Relaxed structures from a DFT study of these cases:
- an inhibitor layer of trimethoxy(propyl)silane (bound by Si(nPr)(OMe)3 + H* → SiC5H13O2* + CH4O) on amorphous Ta2O5 with 4.7 OH per nm²
- a full inhibitor layer of trimethoxy(propyl)silane (bound by Si(nPr)(OMe)3 + H* → SiC5H13O2* + CH4O) on amorphous Ta2O5 with 4.7 OH per nm²

They can include metastable forms and reference structures, such as a clean host or a free molecule. Learned potentials proposed many of the starting structures, and made any amorphous part.

A slab (C5H24O68SiTa24), relaxed in r2SCAN+rVV10 with the first 49 atoms held:
122
Lattice="11.1278 0 0 -0.443 11.4116 0 0 0 32.5" pbc="T T F"
H 3.724 9.519 6
H 2.882 7.387 6.176
O 2.842 9.295 6.318
O 2.924 6.495 6.567
H 0.595 9.244 6.573
H 1.854 0.684 7.546
O 0.745 9.534 7.479
H 6.773 5.905 7.679
O 9.882 7.999 7.74
O 7.698 6.181 7.752
O 4.599 10.291 7.785
O 2.536 0.328 8.125
O 4.84 5.154 8.054
Ta 2.679 9.712 8.248
Ta 3.183 6.081 8.387
O 7.596 0.341 8.471
O 9.711 10.951 8.577
H 5.228 4.593 8.747
O 1.61 5.16 8.701
O 10.525 2.332 8.774
O 10.202 5.142 8.752
Ta 9.133 6.652 8.841
O 3.209 7.957 8.753
Ta 5.841 0.005 9.033
O 1.934 2.64 8.963
Ta 10.502 9.309 9.037
O 4.866 1.625 9.154
Ta 9.224 1.087 9.33
Ta 0.371 3.85 9.551
O 7.918 2.576 9.663
O 1.227 9.525 9.707
Ta 3.028 1.444 9.814
O 8.508 8.423 9.819
O 3.427 10.754 9.916
O -0.254 7.551 10.129
O 3.652 5.793 10.381
O 8.093 5.995 10.474
O 5.946 4.169 10.618
O 5.814 10.594 10.649
Ta 7.89 4.029 10.814
O 9.86 3.814 10.904
O 9.649 0.663 11.041
O 5.704 8.032 10.97
O 10.435 9.963 11.014
O 1.763 1.004 11.234
O 3.557 2.826 11.165
O 1.224 3.877 11.188
Ta 7.494 7.897 11.373
O 2.809 8.551 11.393
Ta 4.326 4.609 11.557
Ta 0.805 8.425 11.55
Ta 4.376 9.509 11.61
Ta -0.204 11.403 12.213
O 1.24 6.778 12.445
O 7.696 9.415 12.465
O 3.776 11.199 12.524
O -0.044 2.023 12.557
O 8.005 3.511 12.583
Ta 1.949 2.712 12.715
O 10.185 8.094 12.686
O 0.993 9.978 12.724
O 5.38 5.461 12.922
Ta 10.041 3.596 12.958
O 2.916 4.604 12.966
O 9.966 5.435 12.987
O 7.678 6.828 13
O 4.808 8.971 13.343
O 3.572 2.293 13.684
O 9.717 11.107 13.695
O 1.636 0.872 13.761
O 0.773 3.917 13.807
Ta 1.731 5.825 14.044
Ta 3.49 0.383 14.09
Ta 9.639 7.029 14.073
Ta 8.2 10.172 14.153
O 6.739 11.354 14.239
O 3.068 7.109 14.349
Ta 6.492 5.937 14.356
O 9.398 3.174 14.738
O 0.143 6.705 14.905
O 8.657 8.501 14.965
O 2.923 10.066 15.007
O 8.36 5.691 15.129
Ta 4.027 8.54 15.155
O 5.67 7.243 15.29
O 4.862 0.801 15.445
O 6.317 4.351 15.408
O 2.085 5.109 15.842
Ta 8.101 3.801 15.925
Ta 6.568 0.386 16.07
H 0.351 2.606 16.066
O 5.489 9.708 16.064
H 0.737 0.074 16.163
O 8.033 10.791 16.167
O 7.384 2.071 16.302
H 2.675 1.713 16.399
H 6.144 9.115 16.45
O 3.436 7.95 16.884
H 8.449 10.365 16.92
C 0.865 2.712 17.028
C 1.271 0.211 17.108
H 3.168 7.051 17.106
C 1.905 1.598 17.174
Si 1.472 4.457 17.193
H 4.293 4.752 17.164
H 1.57 10.827 17.196
H 0.741 7.239 17.305
O 8.816 4.282 17.566
H 9.738 4.652 17.699
O 0.124 5.284 17.704
H 0.095 2.575 17.798
H 0.549 0.093 17.921
O 6.327 0.128 17.953
C 0.176 6.675 18.049
H 2.442 1.709 18.122
H 10.279 7.05 18.068
C 3.983 4.474 18.175
H 4.246 3.426 18.342
O 2.586 4.681 18.371
H 5.451 10.794 18.371
H 4.521 5.089 18.898
H 0.63 6.796 19.033
